Relaxed structures: bilayer MnSb2Te4

The layers stand free in vacuum.

One layer alone (MnSb2Te4), relaxed in r2SCAN+rVV10:
7
Lattice="4.2363 0 0 -2.1182 3.6688 0 0 0 38.88" pbc="T T F"
Te 2.118 1.223 20.989
Sb 0 2.446 22.67
Te 0 0 24.74
Mn 2.118 1.223 26.311
Te 0 2.446 27.881
Sb 0 0 29.952
Te 2.118 1.223 31.632
